Relaxed structures from a DFT study of Mo on Sc's site in ScAl7N8 (Cm)

They can include metastable forms and reference structures, such as a clean host or a free molecule. Learned potentials proposed many of the starting structures, and made any amorphous part.

A periodic cell (Al28MoN32Sc3, atomic moments summing to 2.4 μB), relaxed in r2SCAN:
64
Lattice="-5.0116 6.3218 5.4805 5.0116 6.3218 -5.4805 -5.0257 6.3218 -5.484" pbc="T T T"
Al 0.014 11.048 -8.152
N -0.646 9.483 -7.381
Al -2.529 9.475 -7.29
Al -2.455 12.637 -7.274
N -0.537 12.635 -7.257
Al -2.516 15.791 -7.311
N -2.939 6.328 -5.451
N 2.065 9.466 -5.456
Sc -5.04 12.648 -5.458
N -2.963 12.632 -5.45
Al -4.973 15.85 -5.472
Al 0.017 6.315 -5.435
N 1.958 6.311 -5.443
Al -4.992 9.457 -5.433
N -3.038 9.479 -5.436
Sc -0.013 9.479 -5.437
N -3.016 15.785 -5.445
N -0.605 7.793 -4.474
N -5.583 7.944 -4.493
Al -2.484 7.903 -4.496
Al 2.573 7.889 -4.523
N -5.605 10.956 -4.482
Al -2.47 11.072 -4.5
Al -2.478 14.195 -4.51
N -5.606 14.346 -4.482
N -0.583 11.15 -4.432
N -5.65 17.295 -4.424
N -3.091 4.723 -2.708
N 1.925 4.747 -2.688
Al 0.02 4.753 -2.702
Al -4.998 7.894 -2.724
N -3.095 7.902 -2.696
Al 0.021 7.862 -2.716
N 1.936 7.874 -2.709
Al -5 11.03 -2.721
N -3.092 11.045 -2.693
N -3.099 14.237 -2.704
Al -5.004 14.253 -2.72
Al 0.041 11.066 -2.642
N -0.635 6.308 -1.913
N -5.648 9.464 -1.931
N -0.665 12.674 -1.92
Al -2.451 3.151 -1.801
N -0.537 3.162 -1.799
Al -2.516 6.316 -1.816
N -0.549 9.44 -1.817
Al -2.455 9.469 -1.803
Al -7.456 12.623 -1.821
N -5.546 12.64 -1.809
Al -2.559 12.647 -1.815
Mo 0.061 12.467 -0.073
N -3.027 6.316 0.044
Sc -5.045 9.466 0.013
N -2.968 9.483 0.026
Al -4.983 6.31 0.073
Al -2.46 4.714 0.963
N -5.606 7.797 1.024
Al -2.462 7.922 0.967
Al -2.514 11.05 0.979
Al -7.478 11.05 0.963
N -5.602 11.148 1.01
N -3.061 4.741 2.768
Al -4.987 7.912 2.771
N -3.081 7.876 2.787

A periodic cell (Al56MoN64Sc7, charge +3), relaxed in r2SCAN:
128
Lattice="-10.0372 -6.3218 -0.0035 10.0372 -6.3218 0.0035 0.0141 -6.3218 10.9645" pbc="T T T"
Mo -0.004 -12.644 0.007
N -2.929 -9.497 0.007
N 1.974 -9.49 0.014
N -8.166 -6.322 -0.002
Al -4.962 -6.322 0.026
N -3.022 -6.322 0.02
Sc -0.008 -6.322 0.011
N 2.067 -6.322 0.001
Al 4.999 -6.322 0.025
N 6.983 -6.322 0.021
N 1.975 -3.153 0.014
N -2.929 -3.147 0.007
Al -2.569 -11.063 0.945
N -0.543 -11.107 0.908
Al 7.468 -7.903 0.949
N -0.543 -1.538 0.907
Al 2.554 -11.009 0.99
Al -7.482 -7.956 0.986
N -0.576 -8.029 0.986
Al -2.46 -7.919 0.953
Al 2.555 -7.88 0.955
N -5.638 -7.788 0.976
N 4.442 -7.823 0.985
N -5.639 -4.856 0.975
Al 2.555 -4.763 0.955
N 4.442 -4.82 0.985
Al -2.46 -4.725 0.953
N -0.576 -4.615 0.986
N -3.073 -11.082 2.75
Al -4.993 -7.879 2.749
N -3.086 -7.889 2.747
Al 0.04 -7.922 2.75
Al -4.993 -4.764 2.748
N -3.087 -4.755 2.747
Al 0.04 -4.722 2.749
Al 0.046 -14.226 2.815
Al -5 -11.079 2.754
Al 0.046 -11.062 2.815
N 1.924 -11.052 2.756
N -8.113 -7.913 2.752
N 1.942 -7.918 2.757
Al 5.037 -7.885 2.757
N 6.964 -7.883 2.753
N 1.942 -4.725 2.757
N -0.637 -9.5 3.509
N -5.651 -6.321 3.539
N 4.393 -6.321 3.545
N -0.637 -3.143 3.509
Al -2.525 -9.478 3.637
Al 7.511 -9.487 3.64
Al 2.509 -6.322 3.645
Al -2.453 -12.644 3.672
N -0.531 -12.644 3.66
Al 2.519 -12.643 3.655
Al -7.455 -9.494 3.669
N -5.541 -9.479 3.66
Al 2.582 -9.471 3.673
N 4.496 -9.486 3.663
Al -2.444 -6.322 3.655
N -0.521 -6.322 3.662
N -2.951 -12.644 5.485
Al 0.041 -12.644 5.527
N 1.987 -12.643 5.496
Sc 5.013 -12.643 5.481
N -7.995 -9.482 5.479
Al -4.976 -9.481 5.511
N -3.016 -9.48 5.496
Sc -0.031 -9.469 5.474
N 2.042 -9.483 5.482
Al 5.061 -9.484 5.514
N 7.021 -9.485 5.499
Sc 10.006 -9.496 5.478
N -2.949 -6.322 5.478
Al 0.043 -6.322 5.515
N 1.989 -6.322 5.502
Sc 5.012 -6.322 5.486
Al -2.465 -14.208 6.428
Al 2.554 -14.241 6.425
Al -2.465 -11.079 6.428
Al 7.564 -11.084 6.428
Al -7.479 -11.043 6.408
Al 2.554 -11.046 6.425
Al -2.473 -7.881 6.424
Al 2.559 -7.922 6.411
N -0.576 -14.139 6.468
N -0.576 -11.148 6.468
N -5.601 -10.967 6.473
N 4.44 -10.967 6.472
N -5.597 -7.998 6.468
N 4.437 -7.998 6.477
N -0.585 -7.788 6.508
N -0.585 -4.855 6.508
Al 0.065 -17.337 8.217
N -3.073 -14.235 8.244
Al 0.047 -14.192 8.221
N 1.949 -14.212 8.241
N -8.093 -11.077 8.243
N -3.074 -11.052 8.244
Al 0.047 -11.096 8.221
N 1.949 -11.075 8.241
Al -4.979 -11.041 8.226
Al 5.05 -11.042 8.226
Al 0.066 -7.95 8.216
Al -4.988 -7.923 8.222
N -3.058 -7.912 8.248
N 1.944 -7.889 8.247
Al 5.059 -7.924 8.23
N 6.979 -11.054 8.251
N -0.608 -12.644 9.041
N -5.629 -9.482 9.034
N 4.408 -9.483 9.038
Al -2.435 -15.796 9.135
N -0.515 -15.803 9.145
Al 2.535 -15.793 9.117
Al -7.434 -12.644 9.054
Al -2.493 -12.644 9.123
Al 2.589 -12.644 9.135
N 4.515 -12.644 9.141
Al 7.427 -12.644 9.14
Al -2.436 -9.491 9.135
N -0.515 -9.484 9.144
Al 2.535 -9.495 9.117
N -5.556 -12.644 9.163
N -0.566 -6.322 9.198
Al 0.072 -15.758 10.941
Al 0.072 -9.529 10.941
Sc -5.004 -15.789 10.959
Sc -5.004 -9.498 10.959

A periodic cell (Al56MoN64Sc7, charge +1, atomic moments summing to 1.8 μB), relaxed in r2SCAN:
128
Lattice="-10.0372 -6.3218 -0.0035 10.0372 -6.3218 0.0035 0.0141 -6.3218 10.9645" pbc="T T T"
N -2.948 -9.484 0.001
Al 0.058 -9.462 0.01
N 1.991 -9.483 0.015
N -8.086 -6.322 0.002
Al -4.974 -6.322 0.028
N -3.027 -6.322 0.017
Sc -0.001 -6.322 0.001
N 2.075 -6.322 0.001
Al 5.053 -6.322 0.027
N 7.043 -6.322 0.019
N -2.948 -3.16 0.001
Al 0.058 -3.182 0.009
N 1.991 -3.161 0.015
Al -7.505 -7.891 0.947
Al -2.46 -7.916 0.946
Al 2.565 -7.885 0.948
Al 2.564 -4.759 0.948
Al -2.46 -4.728 0.946
Al 2.533 -11.075 0.951
Al -2.493 -11.038 0.951
N -0.563 -10.997 0.97
N -0.577 -8.009 0.985
Al 7.544 -7.928 0.954
N -5.626 -7.795 0.981
N 4.452 -7.81 0.986
N -5.626 -4.849 0.98
N 4.452 -4.833 0.985
N -0.577 -4.634 0.985
N -0.563 -1.647 0.969
Al -4.984 -11.081 2.748
Al -4.993 -7.88 2.743
N -3.082 -7.888 2.75
Al 0.041 -7.921 2.745
Al -4.993 -4.763 2.743
N -3.082 -4.757 2.749
Al 0.041 -4.722 2.745
N -3.07 -11.079 2.754
Al 0.05 -11.049 2.773
N 1.941 -11.049 2.759
Al -9.987 -7.917 2.769
N -8.096 -7.917 2.755
N 1.948 -7.917 2.756
Al 5.054 -7.884 2.752
N 6.968 -7.887 2.757
N 1.948 -4.727 2.756
N -0.625 -9.489 3.529
N -5.642 -6.322 3.545
N 4.402 -6.322 3.546
N -0.625 -3.155 3.529
Al 2.518 -12.644 3.646
Al -2.511 -9.479 3.638
Al 7.526 -9.487 3.641
Al 2.518 -6.322 3.643
Al -2.434 -12.644 3.66
N -0.515 -12.644 3.658
Al -7.447 -9.486 3.657
N -5.532 -9.483 3.659
Al 2.59 -9.48 3.66
N 4.506 -9.482 3.662
Al -2.434 -6.322 3.652
N -0.513 -6.322 3.66
N -2.938 -12.644 5.48
Al 0.047 -12.644 5.516
N 1.998 -12.644 5.498
N -7.968 -9.484 5.478
Al -4.972 -9.483 5.509
N -3.016 -9.481 5.496
Sc -0.003 -9.48 5.477
N 2.07 -9.481 5.481
Al 5.065 -9.483 5.513
N 7.021 -9.484 5.499
Sc -5.014 -6.322 5.478
N -2.941 -6.322 5.477
Al 0.046 -6.322 5.511
N 1.997 -6.322 5.499
Sc 5.025 -6.322 5.482
Sc -0.003 -3.164 5.477
Al -2.457 -14.21 6.428
Al 2.564 -14.24 6.426
Al -2.457 -11.078 6.428
Al 7.579 -11.08 6.426
Al -7.471 -11.048 6.421
Al 2.564 -11.047 6.426
Al -2.458 -7.886 6.423
Al 2.567 -7.917 6.424
N -0.57 -14.133 6.471
N -0.57 -11.154 6.471
N -5.59 -10.97 6.47
N 4.448 -10.968 6.473
N -5.589 -7.997 6.469
N 4.448 -7.996 6.473
N -0.573 -7.802 6.484
N -0.573 -4.842 6.484
Al -4.98 -14.24 8.231
N -3.068 -14.237 8.242
Al 0.05 -14.201 8.229
N 1.957 -14.211 8.24
Al -9.976 -11.056 8.218
N -8.085 -11.078 8.238
N -3.069 -11.052 8.242
Al 0.05 -11.087 8.228
N 1.957 -11.077 8.239
N 6.976 -11.05 8.241
Al -4.98 -11.047 8.231
Al 5.062 -11.042 8.23
Al -4.975 -7.923 8.226
N -3.061 -7.916 8.238
Al 0.061 -7.91 8.222
N 1.952 -7.888 8.241
N -0.609 -12.644 9.031
N -5.628 -9.482 9.028
N 4.409 -9.484 9.031
Al -2.429 -15.802 9.139
N -0.507 -15.806 9.146
Al 2.53 -15.802 9.121
Al -7.463 -12.644 9.136
Al -2.493 -12.644 9.124
Al 2.598 -12.644 9.14
N 4.522 -12.644 9.147
Al 7.506 -12.644 9.115
Al -2.429 -9.486 9.139
N -0.507 -9.482 9.145
Al 2.53 -9.486 9.12
N -0.599 -6.322 9.062
N -5.547 -12.644 9.158
Sc -5.015 -15.794 10.961
Mo 9.947 -12.644 10.964
Sc -5.015 -9.494 10.961

A periodic cell (Al56MoN64Sc7, charge -1), relaxed in r2SCAN:
128
Lattice="-10.0372 -6.3218 -0.0035 10.0372 -6.3218 0.0035 0.0141 -6.3218 10.9645" pbc="T T T"
N -2.968 -9.482 -0.002
Al 0.068 -9.47 0.026
N 2.003 -9.464 0.011
Sc 4.997 -9.49 0.01
N -8.143 -6.321 0.011
Al -5.008 -6.321 0.032
N -3.047 -6.322 0.016
Al 5.064 -6.322 0.027
Mo 9.577 -6.322 0.012
Al 0.069 -3.174 0.025
N 2.003 -3.179 0.011
Sc 4.996 -3.153 0.01
Al -2.424 -11.062 0.937
Al 2.472 -11.111 0.929
Al -7.565 -7.854 0.925
Al -2.468 -7.923 0.937
Al 2.558 -7.884 0.945
Al 7.612 -7.905 0.941
Al 2.558 -4.76 0.945
Al -2.468 -4.721 0.937
N -0.551 -10.883 1.033
N -0.584 -7.986 0.987
N -5.648 -7.798 0.986
N 4.434 -7.804 0.993
N -5.649 -4.844 0.985
N 4.435 -4.84 0.992
N -0.583 -4.657 0.987
N -0.553 -1.761 1.032
Al -4.978 -11.086 2.742
Al -5.001 -7.883 2.736
N -3.083 -7.89 2.749
Al 0.032 -7.923 2.746
Al 5.059 -7.88 2.746
Al -5.001 -4.761 2.736
N -3.084 -4.754 2.749
Al 0.031 -4.721 2.746
N -3.079 -11.08 2.754
Al 0.061 -11.039 2.76
N 1.957 -11.046 2.78
Al -9.976 -7.927 2.756
N -8.081 -7.92 2.775
N 1.941 -7.916 2.757
N 6.958 -7.887 2.757
N 1.941 -4.728 2.757
N 4.391 -6.322 3.548
Al -2.424 -12.644 3.636
Al 2.517 -12.644 3.646
Al -2.509 -9.489 3.633
N -0.624 -9.476 3.555
Al 7.528 -9.477 3.636
N -5.636 -6.322 3.553
Al 2.51 -6.322 3.641
N -0.625 -3.167 3.554
N -0.507 -12.644 3.663
Al -7.449 -9.485 3.657
N -5.534 -9.486 3.66
Al 2.588 -9.481 3.661
N 4.503 -9.48 3.664
Al -2.441 -6.322 3.652
N -0.521 -6.322 3.662
N -2.943 -12.644 5.472
Al 0.037 -12.644 5.511
N 1.992 -12.644 5.506
Sc 5.025 -12.644 5.486
N -7.962 -9.485 5.482
Al -4.976 -9.485 5.508
N -3.026 -9.483 5.496
Sc 0.001 -9.483 5.483
N 2.076 -9.481 5.486
Al 5.061 -9.48 5.512
N 7.011 -9.483 5.499
Sc 10.039 -9.483 5.486
N -2.94 -6.322 5.48
Al 0.039 -6.322 5.515
N 1.995 -6.322 5.499
Sc 5.024 -6.322 5.478
Al -2.464 -14.208 6.427
Al 2.561 -14.239 6.43
Al -7.474 -11.05 6.43
Al -2.464 -11.079 6.427
Al 7.583 -11.077 6.435
Al 2.561 -11.048 6.429
Al -2.454 -7.889 6.431
Al 2.564 -7.915 6.433
N -0.579 -14.129 6.474
N -0.579 -11.159 6.473
N -5.59 -10.973 6.471
N 4.443 -10.968 6.471
N -5.594 -7.998 6.467
N 4.448 -7.992 6.474
N -0.571 -7.813 6.47
N -0.571 -4.83 6.469
Al -4.994 -14.234 8.24
N -3.079 -14.236 8.241
Al 0.034 -14.207 8.232
N 1.944 -14.207 8.238
Al -9.975 -11.078 8.23
N -8.079 -11.067 8.233
Al -4.994 -11.052 8.24
N -3.079 -11.051 8.24
Al 0.034 -11.08 8.232
N 1.944 -11.08 8.238
Al 5.061 -11.043 8.234
N 6.959 -11.044 8.234
Al -4.977 -7.922 8.23
N -3.078 -7.922 8.23
Al 0.063 -7.888 8.234
N 1.959 -7.898 8.236
N -0.623 -6.322 8.95
N -0.623 -12.644 9.026
N -5.635 -9.48 9.026
N 4.403 -9.485 9.029
Al -2.431 -15.814 9.149
N -0.509 -15.803 9.147
Al 2.523 -15.802 9.126
Al -2.509 -12.644 9.127
Al 2.592 -12.644 9.14
N 4.502 -12.644 9.141
Al 7.547 -12.644 9.12
Al -2.431 -9.473 9.148
N -0.509 -9.485 9.147
Al 2.523 -9.485 9.126
Al -7.529 -12.643 9.193
N -5.573 -12.643 9.16
Sc 0.006 -12.644 10.962
N 2.077 -12.644 10.962
N 6.999 -12.645 10.963
N -2.954 -9.484 10.962

A periodic cell (Al56MoN64Sc7, charge -2, atomic moments summing to 3.7 μB), relaxed in r2SCAN:
128
Lattice="-10.0372 -6.3218 -0.0035 10.0372 -6.3218 0.0035 0.0141 -6.3218 10.9645" pbc="T T T"
Al 0.033 -9.567 0.015
N 2.004 -9.469 0.018
Mo -9.719 -6.322 -0.004
Al -5.101 -6.322 0.023
N -3.054 -6.322 0.015
Al 5.007 -6.322 0.035
N 6.91 -6.322 0.017
N 2.003 -3.175 0.018
Al 0.033 -3.078 0.015
Al -2.485 -11.077 0.927
Al 2.568 -11.072 0.949
Al -7.469 -7.895 0.945
Al -2.48 -7.926 0.93
Al 2.53 -7.887 0.947
Al 7.552 -7.889 0.931
Al 2.53 -4.757 0.947
Al -2.479 -4.718 0.93
N -0.666 -10.958 1.006
N -0.586 -8.015 0.972
N -5.558 -7.851 1.016
N 4.406 -7.803 1.004
N -5.558 -4.792 1.015
N 4.406 -4.84 1.004
N -0.586 -4.629 0.974
N -0.665 -1.686 1.006
Al 0.044 -11.093 2.693
Al -9.994 -7.873 2.689
Al 0.019 -7.939 2.735
Al 0.019 -4.705 2.736
N -3.101 -11.083 2.761
N 1.965 -11.04 2.769
N -8.072 -7.926 2.766
Al -4.963 -7.892 2.758
N -3.057 -7.891 2.766
N 1.931 -7.918 2.761
Al 5.04 -7.881 2.753
N 6.936 -7.882 2.765
Al -4.963 -4.751 2.757
N -3.058 -4.752 2.766
Al 5.04 -4.762 2.753
N 1.931 -4.726 2.761
N -0.609 -9.505 3.545
N -5.624 -6.322 3.55
N -0.609 -3.138 3.545
Al 2.523 -12.644 3.632
Al -2.488 -9.497 3.631
Al 7.549 -9.469 3.635
Al 2.491 -6.322 3.64
N 4.374 -6.322 3.55
Al -2.435 -12.644 3.651
N -0.526 -12.644 3.68
Al -7.455 -9.483 3.658
N -5.535 -9.486 3.67
Al 2.582 -9.483 3.661
N 4.502 -9.479 3.673
Al -2.42 -6.322 3.662
N -0.509 -6.322 3.664
N -2.947 -12.643 5.481
Al 0.039 -12.644 5.503
N 1.996 -12.644 5.496
N -7.964 -9.481 5.477
Al -4.967 -9.479 5.505
N -3.014 -9.478 5.497
Sc -0.001 -9.48 5.482
N 2.074 -9.484 5.48
Al 5.07 -9.486 5.508
N 7.023 -9.487 5.5
Sc 10.037 -9.486 5.486
Sc -5.007 -6.322 5.484
N -2.934 -6.322 5.489
Al 0.039 -6.322 5.532
N 1.996 -6.322 5.496
Sc 5.02 -6.321 5.476
Al -2.454 -14.209 6.425
Al 2.553 -14.239 6.426
Al -2.454 -11.077 6.425
Al -7.476 -11.044 6.416
Al 2.553 -11.048 6.426
Al -2.439 -7.884 6.447
Al 2.562 -7.921 6.419
N -0.574 -14.126 6.468
N -0.573 -11.16 6.468
Al 7.598 -11.081 6.451
N -5.588 -10.963 6.453
N 4.437 -10.97 6.467
N -5.6 -7.995 6.463
N 4.449 -8.001 6.456
N -0.56 -7.813 6.495
N -0.56 -4.83 6.495
N -3.068 -14.246 8.228
Al 0.024 -14.209 8.234
N 1.937 -14.212 8.236
N -8.072 -11.074 8.209
Al 0.024 -11.078 8.233
N 1.937 -11.076 8.235
Al -4.972 -11.04 8.213
N -3.068 -11.042 8.228
Al 5.043 -11.044 8.231
N 6.938 -11.046 8.241
Al -4.994 -7.922 8.228
N -3.099 -7.919 8.237
N 1.966 -7.892 8.212
Al 5.066 -7.926 8.216
Al -9.991 -11.114 8.308
Al 0.047 -7.852 8.311
N -0.635 -12.643 9.02
N -5.647 -9.487 9.012
N 4.39 -9.479 9.015
N -0.704 -6.322 9.012
Al -2.435 -15.811 9.14
N -0.527 -15.791 9.134
Al 2.509 -15.816 9.124
Al -7.427 -12.644 9.107
N -5.489 -12.644 9.084
Al -2.528 -12.644 9.128
Al 2.564 -12.644 9.139
N 4.475 -12.644 9.141
Al -2.435 -9.476 9.14
N -0.527 -9.496 9.134
Al 2.508 -9.472 9.123
Al 7.514 -12.644 9.156
N -7.572 -12.644 10.941
N -2.969 -15.811 10.951
Sc 5.008 -15.787 10.959
Sc -0.022 -12.644 10.962
N 2.06 -12.644 10.963
N -2.969 -9.477 10.951
Sc 5.009 -9.5 10.959

A periodic cell (Al56MoN64Sc7, atomic moments summing to 2.4 μB), relaxed in r2SCAN:
128
Lattice="-10.0372 -6.3218 -0.0035 10.0372 -6.3218 0.0035 0.0141 -6.3218 10.9645" pbc="T T T"
N -2.962 -9.486 0
N 2.009 -9.476 0.019
Sc 5.02 -9.479 0.003
N -7.98 -6.332 0.009
Al -4.971 -6.321 0.03
N -3.021 -6.324 0.017
N 2.069 -6.322 0
Al 5.048 -6.32 0.031
N 7.009 -6.318 0.017
N -2.941 -3.155 0.002
N 1.993 -3.163 0.017
Al 0.042 -3.15 0.029
Al 2.555 -11.066 0.944
Al -2.45 -7.925 0.942
Al 2.558 -7.884 0.949
Al 7.604 -7.907 0.944
Al 2.553 -4.759 0.947
Al -2.453 -4.724 0.945
Al -2.5 -11.049 0.956
N -0.612 -10.971 1.026
N -0.568 -8.023 0.973
Al -7.495 -7.901 0.955
N -5.609 -7.799 0.987
N 4.443 -7.805 0.992
N -5.599 -4.838 0.985
N 4.439 -4.832 0.991
N -0.571 -4.646 0.987
N -0.549 -1.647 0.974
Al -9.998 -7.916 2.738
Al -4.986 -7.881 2.746
Al 0.035 -7.929 2.737
Al 5.061 -7.881 2.749
Al -4.981 -4.759 2.745
Al 0.037 -4.722 2.749
Al -4.994 -11.081 2.751
N -3.087 -11.077 2.765
Al 0.036 -11.055 2.776
N 1.94 -11.049 2.756
N -8.091 -7.918 2.761
N -3.076 -7.887 2.753
N 1.944 -7.919 2.758
N 6.971 -7.886 2.755
N -3.072 -4.754 2.754
N 1.947 -4.727 2.759
N -0.628 -9.487 3.543
N -5.638 -6.318 3.546
N 4.394 -6.324 3.548
N -0.616 -3.159 3.546
Al 2.517 -12.645 3.642
Al -2.512 -9.481 3.642
Al 7.539 -9.482 3.644
Al 2.51 -6.324 3.644
Al -2.433 -12.644 3.658
N -0.516 -12.647 3.671
Al -7.454 -9.483 3.66
N -5.536 -9.48 3.662
Al 2.589 -9.481 3.659
N 4.507 -9.481 3.664
Al -2.429 -6.321 3.655
N -0.511 -6.326 3.663
N -2.945 -12.642 5.481
Al 0.043 -12.644 5.513
N 1.997 -12.641 5.498
Sc 5.025 -12.641 5.483
N -7.964 -9.482 5.48
Al -4.977 -9.481 5.509
N -3.024 -9.481 5.497
Sc -0.001 -9.479 5.479
N 2.071 -9.481 5.481
Al 5.065 -9.481 5.514
N 7.02 -9.483 5.503
Sc 10.036 -9.488 5.492
N -2.94 -6.319 5.48
Al 0.042 -6.314 5.522
N 1.996 -6.322 5.5
Sc 5.02 -6.322 5.481
Al -2.457 -14.206 6.428
Al 2.56 -14.238 6.428
Al -2.458 -11.077 6.427
Al 7.592 -11.078 6.436
Al -7.474 -11.047 6.422
Al 2.561 -11.047 6.426
Al -2.46 -7.887 6.425
Al 2.561 -7.915 6.428
N -0.574 -14.126 6.469
N -0.573 -11.153 6.47
N -5.588 -10.968 6.468
N 4.444 -10.967 6.472
N -5.593 -7.993 6.468
N 4.443 -7.995 6.474
N -0.577 -7.807 6.476
N -0.563 -4.834 6.5
Al -4.981 -14.239 8.23
N -3.076 -14.233 8.237
Al 0.039 -14.198 8.227
N 1.952 -14.21 8.24
N -8.068 -11.074 8.229
Al 0.043 -11.084 8.231
N 1.953 -11.075 8.238
Al -4.978 -11.044 8.23
N -3.069 -11.048 8.239
Al 5.057 -11.041 8.23
N 6.964 -11.049 8.242
Al -4.982 -7.922 8.227
N -3.076 -7.922 8.234
Al 0.042 -7.911 8.226
N 1.945 -7.883 8.244
Al -9.976 -11.074 8.285
N -0.615 -12.639 9.027
N -5.628 -9.48 9.029
N 4.4 -9.48 9.027
N -0.645 -6.349 9.01
Al -2.434 -15.798 9.138
N -0.53 -15.777 9.129
Al 2.528 -15.805 9.126
Al 7.502 -12.65 9.122
Al -7.45 -12.632 9.135
Al -2.496 -12.642 9.122
Al 2.59 -12.643 9.141
N 4.51 -12.642 9.146
Al -2.426 -9.483 9.141
N -0.508 -9.49 9.145
Al 2.519 -9.481 9.125
N -5.533 -12.642 9.152
Mo 0.041 -18.828 10.882
Al 0.071 -15.855 10.958
Sc 0.008 -12.654 10.963
Sc 5.016 -9.476 10.963

A periodic cell (Al56MoN64Sc7, charge +2, atomic moments summing to 0.9 μB), relaxed in r2SCAN:
128
Lattice="-10.0372 -6.3218 -0.0035 10.0372 -6.3218 0.0035 0.0141 -6.3218 10.9645" pbc="T T T"
N -2.937 -9.491 0.002
N 1.991 -9.484 0.014
N -8.122 -6.322 0.014
Al -4.968 -6.322 0.027
N -3.024 -6.322 0.014
Sc -0.003 -6.322 0.005
Al 5.024 -6.322 0.028
N 7.008 -6.322 0.024
Mo 9.992 -6.322 0.036
N -2.937 -3.153 0.002
N 1.991 -3.159 0.014
Al -2.529 -11.052 0.945
N -0.539 -11.034 0.91
Al -2.459 -7.917 0.947
Al 7.508 -7.913 0.948
Al -2.459 -4.726 0.947
N -0.537 -1.61 0.91
Al 2.544 -11.045 0.975
N -0.574 -8.015 0.983
Al -7.492 -7.921 0.971
Al 2.56 -7.88 0.95
N -5.631 -7.792 0.979
N 4.447 -7.818 0.988
N -5.631 -4.851 0.978
Al 2.56 -4.763 0.95
N 4.447 -4.826 0.987
N -0.574 -4.629 0.983
N -3.07 -11.078 2.749
Al -4.99 -7.878 2.745
N -3.08 -7.888 2.747
Al 0.043 -7.92 2.745
Al -4.989 -4.765 2.744
N -3.08 -4.756 2.747
Al 0.043 -4.724 2.746
Al -4.991 -11.08 2.752
Al 0.043 -11.051 2.787
N 1.93 -11.047 2.76
Al -9.994 -7.914 2.784
N -8.107 -7.918 2.756
N 1.947 -7.917 2.755
Al 5.047 -7.885 2.755
N 6.968 -7.888 2.753
N 1.947 -4.727 2.755
N -0.631 -9.492 3.517
N -5.65 -6.322 3.539
N 4.397 -6.322 3.546
N -0.631 -3.152 3.517
N -0.525 -12.643 3.645
Al 2.514 -12.644 3.65
Al -2.518 -9.478 3.639
Al 7.519 -9.488 3.642
Al 2.512 -6.322 3.645
Al -2.445 -12.644 3.661
Al -7.454 -9.492 3.666
N -5.537 -9.479 3.657
Al 2.583 -9.473 3.67
N 4.5 -9.486 3.66
Al -2.442 -6.322 3.657
N -0.52 -6.322 3.66
N -2.948 -12.643 5.477
Al 0.042 -12.643 5.512
N 1.99 -12.644 5.496
Sc 5.016 -12.643 5.479
N -7.982 -9.484 5.482
Al -4.975 -9.482 5.509
N -3.017 -9.482 5.497
Sc -0.02 -9.467 5.474
N 2.055 -9.482 5.485
Al 5.062 -9.483 5.512
N 7.02 -9.483 5.5
N -2.946 -6.322 5.481
Al 0.046 -6.322 5.514
N 1.995 -6.322 5.502
Sc 5.016 -6.322 5.485
Sc -0.019 -3.176 5.475
Al -2.459 -14.207 6.425
Al 2.56 -14.239 6.426
Al -2.459 -11.08 6.426
Al 7.573 -11.08 6.43
Al -7.477 -11.047 6.419
Al 2.559 -11.048 6.426
Al -2.464 -7.885 6.427
Al 2.561 -7.918 6.423
N -0.571 -14.137 6.46
N -0.571 -11.15 6.46
N -5.595 -10.968 6.473
N 4.444 -10.968 6.47
N -5.592 -7.997 6.467
N 4.442 -7.997 6.475
N -0.578 -7.793 6.5
N -0.578 -4.85 6.5
Al -4.981 -14.241 8.229
N -3.073 -14.237 8.24
Al 0.046 -14.198 8.218
N 1.951 -14.21 8.239
N -8.089 -11.078 8.245
N -3.073 -11.051 8.24
Al 0.046 -11.09 8.217
N 1.951 -11.078 8.239
N 6.972 -11.052 8.246
Al -9.977 -11.049 8.227
Al -4.981 -11.046 8.23
Al 5.054 -11.043 8.227
Al -4.983 -7.923 8.224
N -3.065 -7.914 8.243
Al 0.059 -7.916 8.23
N 1.948 -7.888 8.249
N -0.608 -12.644 9.032
N -5.628 -9.483 9.03
N 4.409 -9.483 9.034
Al -2.429 -15.8 9.133
N -0.509 -15.802 9.139
Al 2.533 -15.797 9.117
Al -7.455 -12.644 9.107
Al -2.493 -12.644 9.117
Al 2.597 -12.644 9.134
N 4.52 -12.643 9.145
Al 7.475 -12.644 9.131
Al -2.429 -9.488 9.133
N -0.509 -9.485 9.138
Al 2.533 -9.491 9.117
N -0.606 -6.321 9.15
N -5.553 -12.644 9.162
Al 0.08 -15.762 10.946
Al 0.08 -9.526 10.946
Sc -5.008 -15.791 10.96
N 2.085 -12.644 10.961
Sc -5.008 -9.496 10.961
